Relaxed crystal structures

BaZrIr4Al3 (P4/mmm), relaxed in r2SCAN:
{"group": "P4/mmm", "cell": {"a": 4.294, "c": 9.028}, "sites": [["Zr", "1a", 0, 0, 0], ["Al", "1c", 0.5, 0.5, 0], ["Ir", "4i", 0, 0.5, 0.1834], ["Al", "2g", 0, 0, 0.3287], ["Ba", "1d", 0.5, 0.5, 0.5]]}

CaZrIr4Al3 (P4/mmm), relaxed in r2SCAN:
{"group": "P4/mmm", "cell": {"a": 4.254, "c": 8.568}, "sites": [["Zr", "1a", 0, 0, 0], ["Al", "1c", 0.5, 0.5, 0], ["Ir", "4i", 0, 0.5, 0.1961], ["Al", "2g", 0, 0, 0.3461], ["Ca", "1d", 0.5, 0.5, 0.5]]}

La2Zr4Al3C3 (C2/m), relaxed in r2SCAN:
{"group": "C2/m", "cell": {"a": 5.921, "b": 10.334, "c": 7.729, "beta": 104.95}, "sites": [["La", "4i", 0.0841, 0, 0.26], ["Zr", "8j", 0.1192, 0.3374, 0.3401], ["Al", "2b", 0, 0.5, 0], ["Al", "4e", 0.25, 0.25, 0], ["C", "2d", 0, 0.5, 0.5], ["C", "4h", 0, 0.1789, 0.5]]}

CaZr4Al2C3 (P-3m1), relaxed in r2SCAN:
{"group": "P-3m1", "cell": {"a": 3.355, "c": 17.808}, "sites": [["C", "1a", 0, 0, 0], ["Zr", "2d", "1/3", "2/3", 0.0736], ["C", "2d", "2/3", "1/3", 0.1559], ["Zr", "2c", 0, 0, 0.2212], ["Al", "2d", "1/3", "2/3", 0.3559], ["Ca", "1b", 0, 0, 0.5]]}

SrZr4Al2C3 (P-3m1), relaxed in r2SCAN:
{"group": "P-3m1", "cell": {"a": 3.368, "c": 18.08}, "sites": [["C", "1a", 0, 0, 0], ["Zr", "2d", "1/3", "2/3", 0.0723], ["C", "2d", "2/3", "1/3", 0.1533], ["Zr", "2c", 0, 0, 0.2174], ["Al", "2d", "1/3", "2/3", 0.3487], ["Sr", "1b", 0, 0, 0.5]]}

BaZr2Ir3PtAl2 (P4/nmm), relaxed in r2SCAN:
{"group": "P4/nmm", "origin": 1, "cell": {"a": 4.289, "c": 19.125}, "sites": [["Ir", "2c", 0, 0.5, -0.0009], ["Zr", "4f", 0, 0, 0.0981], ["Ir", "2c", 0, 0.5, 0.1951], ["Ir", "2c", 0, 0.5, 0.7994], ["Al", "4f", 0, 0, 0.2745], ["Pt", "2c", 0, 0.5, 0.3514], ["Ba", "2c", 0, 0.5, 0.577]]}

BaZr2Ir3Al3 (P4/nmm), relaxed in r2SCAN:
{"group": "P4/nmm", "origin": 1, "cell": {"a": 4.371, "c": 19.072}, "sites": [["Ir", "2c", 0, 0.5, 0], ["Zr", "4f", 0, 0, 0.0966], ["Ir", "2c", 0, 0.5, 0.1966], ["Ir", "2c", 0, 0.5, 0.8053], ["Al", "4f", 0, 0, 0.2683], ["Al", "2c", 0, 0.5, 0.351], ["Ba", "2c", 0, 0.5, 0.5844]]}

BaZr2Ru3PtAl2 (P4/nmm), relaxed in r2SCAN:
{"group": "P4/nmm", "origin": 1, "cell": {"a": 4.482, "c": 17.612}, "sites": [["Ru", "2c", 0, 0.5, -0.0001], ["Zr", "4f", 0, 0, 0.0951], ["Ru", "2c", 0, 0.5, 0.1848], ["Ru", "2c", 0, 0.5, 0.8108], ["Al", "4f", 0, 0, 0.2669], ["Pt", "2c", 0, 0.5, 0.3456], ["Ba", "2c", 0, 0.5, 0.5799]]}

BaZr2Ir4Al2 (P4/nmm), relaxed in r2SCAN:
{"group": "P4/nmm", "origin": 1, "cell": {"a": 4.282, "c": 19.126}, "sites": [["Ir", "2c", 0, 0.5, -0.0011], ["Zr", "4f", 0, 0, 0.0983], ["Ir", "2c", 0, 0.5, 0.1938], ["Ir", "2c", 0, 0.5, 0.8008], ["Al", "4f", 0, 0, 0.275], ["Ir", "2c", 0, 0.5, 0.3481], ["Ba", "2c", 0, 0.5, 0.5791]]}

BaZrOs3PtAl3 (Pmmn), relaxed in r2SCAN:
{"group": "Pmmn", "origin": 1, "cell": {"a": 4.376, "b": 4.39, "c": 17.701}, "sites": [["Os", "2b", 0, 0.5, 0.0006], ["Zr", "2a", 0, 0, 0.0895], ["Al", "2a", 0, 0, 0.91], ["Os", "2b", 0, 0.5, 0.1794], ["Os", "2b", 0, 0.5, 0.8157], ["Al", "2a", 0, 0, 0.2591], ["Al", "2a", 0, 0, 0.7422], ["Pt", "2b", 0, 0.5, 0.3423], ["Ba", "2b", 0, 0.5, 0.5843]]}

BaHfZrOs3PtAl2 (Pmmn), relaxed in r2SCAN:
{"group": "Pmmn", "origin": 1, "cell": {"a": 4.492, "b": 4.491, "c": 17.608}, "sites": [["Os", "2b", 0, 0.5, -0.0002], ["Zr", "2a", 0, 0, 0.0948], ["Hf", "2a", 0, 0, 0.9051], ["Os", "2b", 0, 0.5, 0.1856], ["Os", "2b", 0, 0.5, 0.8103], ["Al", "2a", 0, 0, 0.2667], ["Al", "2a", 0, 0, 0.7334], ["Pt", "2b", 0, 0.5, 0.3465], ["Ba", "2b", 0, 0.5, 0.5809]]}

BaHfZrOs3PtAl2 (Pmmn), relaxed in PBEsol:
{"group": "Pmmn", "origin": 1, "cell": {"a": 4.467, "b": 4.467, "c": 17.223}, "sites": [["Os", "2b", 0, 0.5, -0.0001], ["Zr", "2a", 0, 0, 0.0963], ["Hf", "2a", 0, 0, 0.9036], ["Os", "2b", 0, 0.5, 0.1884], ["Os", "2b", 0, 0.5, 0.8076], ["Al", "2a", 0, 0, 0.2717], ["Al", "2a", 0, 0, 0.7282], ["Pt", "2b", 0, 0.5, 0.3524], ["Ba", "2b", 0, 0.5, 0.5763]]}

BaHfZrOs3PdAl2 (Pmmn), relaxed in PBEsol:
{"group": "Pmmn", "origin": 1, "cell": {"a": 4.471, "b": 4.471, "c": 17.416}, "sites": [["Os", "2b", 0, 0.5, 0], ["Zr", "2a", 0, 0, 0.0952], ["Hf", "2a", 0, 0, 0.9048], ["Os", "2b", 0, 0.5, 0.1874], ["Os", "2b", 0, 0.5, 0.8101], ["Al", "2a", 0, 0, 0.268], ["Al", "2a", 0, 0, 0.7321], ["Pd", "2b", 0, 0.5, 0.3489], ["Ba", "2b", 0, 0.5, 0.5809]]}

SrHfZrOs3PtAl2 (Pmmn), relaxed in PBEsol:
{"group": "Pmmn", "origin": 1, "cell": {"a": 4.46, "b": 4.46, "c": 16.615}, "sites": [["Os", "2b", 0, 0.5, -0.0003], ["Zr", "2a", 0, 0, 0.1], ["Hf", "2a", 0, 0, 0.8999], ["Os", "2b", 0, 0.5, 0.1955], ["Os", "2b", 0, 0.5, 0.7998], ["Al", "2a", 0, 0, 0.2825], ["Al", "2a", 0, 0, 0.7175], ["Pt", "2b", 0, 0.5, 0.3662], ["Sr", "2b", 0, 0.5, 0.5686]]}

Ba2Zr3Ir7Pt2Al5 (Amm2), relaxed in r2SCAN:
{"group": "Amm2", "cell": {"a": 4.25, "b": 4.242, "c": 77.165}, "sites": [["Pt", "2a", 0, 0, 0.0114], ["Ba", "2b", 0.5, 0, 0.521], ["Ba", "2a", 0, 0, 0.0578], ["Pt", "2b", 0.5, 0, 0.5763], ["Al", "2b", 0.5, 0, 0.0956], ["Al", "2a", 0, 0, 0.5956], ["Ir", "2a", 0, 0, 0.1139], ["Ir", "2b", 0.5, 0, 0.6152], ["Zr", "2b", 0.5, 0, 0.1401], ["Zr", "2a", 0, 0, 0.6399], ["Ir", "2a", 0, 0, 0.1644], ["Ir", "2b", 0.5, 0, 0.6648], ["Al", "2b", 0.5, 0, 0.1845], ["Al", "2a", 0, 0, 0.6845], ["Ir", "2a", 0, 0, 0.204], ["Ir", "2b", 0.5, 0, 0.7042], ["Zr", "2b", 0.5, 0, 0.229], ["Zr", "2a", 0, 0, 0.7291], ["Ir", "2a", 0, 0, 0.2543], ["Ir", "2b", 0.5, 0, 0.7543], ["Al", "2b", 0.5, 0, 0.2735], ["Al", "2a", 0, 0, 0.7735], ["Ir", "2a", 0, 0, 0.2934], ["Ir", "2b", 0.5, 0, 0.7935], ["Al", "2b", 0.5, 0, 0.3133], ["Al", "2a", 0, 0, 0.8133], ["Ir", "2a", 0, 0, 0.3324], ["Ir", "2b", 0.5, 0, 0.8327], ["Zr", "2b", 0.5, 0, 0.3576], ["Zr", "2a", 0, 0, 0.8575], ["Ir", "2a", 0, 0, 0.3825], ["Ir", "2b", 0.5, 0, 0.8837], ["Al", "2b", 0.5, 0, 0.402], ["Al", "2a", 0, 0, 0.902], ["Pt", "2a", 0, 0, 0.4214], ["Ba", "2b", 0.5, 0, 0.9399], ["Ba", "2a", 0, 0, 0.4766], ["Pt", "2b", 0.5, 0, 0.9863]]}

Ba2Zr3Ir7Pt2Al5 (P4mm), relaxed in r2SCAN:
{"group": "P4mm", "cell": {"a": 4.249, "c": 39.625}, "sites": [["Ba", "1a", 0, 0, 0], ["Pt", "1b", 0.5, 0.5, 0.0394], ["Al", "2c", 0.5, 0, 0.076], ["Ir", "1a", 0, 0, 0.1118], ["Ir", "1b", 0.5, 0.5, 0.1148], ["Zr", "2c", 0.5, 0, 0.1626], ["Ir", "1a", 0, 0, 0.21], ["Ir", "1b", 0.5, 0.5, 0.2109], ["Al", "2c", 0.5, 0, 0.2493], ["Ir", "1a", 0, 0, 0.2873], ["Ir", "1b", 0.5, 0.5, 0.2877], ["Zr", "2c", 0.5, 0, 0.3361], ["Ir", "1a", 0, 0, 0.3851], ["Ir", "1b", 0.5, 0.5, 0.3852], ["Al", "2c", 0.5, 0, 0.4225], ["Ir", "1a", 0, 0, 0.4613], ["Ir", "1b", 0.5, 0.5, 0.4616], ["Al", "2c", 0.5, 0, 0.5], ["Ir", "1a", 0, 0, 0.5373], ["Ir", "1b", 0.5, 0.5, 0.538], ["Zr", "2c", 0.5, 0, 0.5863], ["Ir", "1a", 0, 0, 0.6344], ["Ir", "1b", 0.5, 0.5, 0.6372], ["Al", "2c", 0.5, 0, 0.673], ["Pt", "1a", 0, 0, 0.7099], ["Ba", "1b", 0.5, 0.5, 0.749], ["Ba", "1a", 0, 0, 0.8365], ["Pt", "1b", 0.5, 0.5, 0.8289], ["Pt", "1a", 0, 0, 0.9203], ["Ba", "1b", 0.5, 0.5, 0.9125]]}
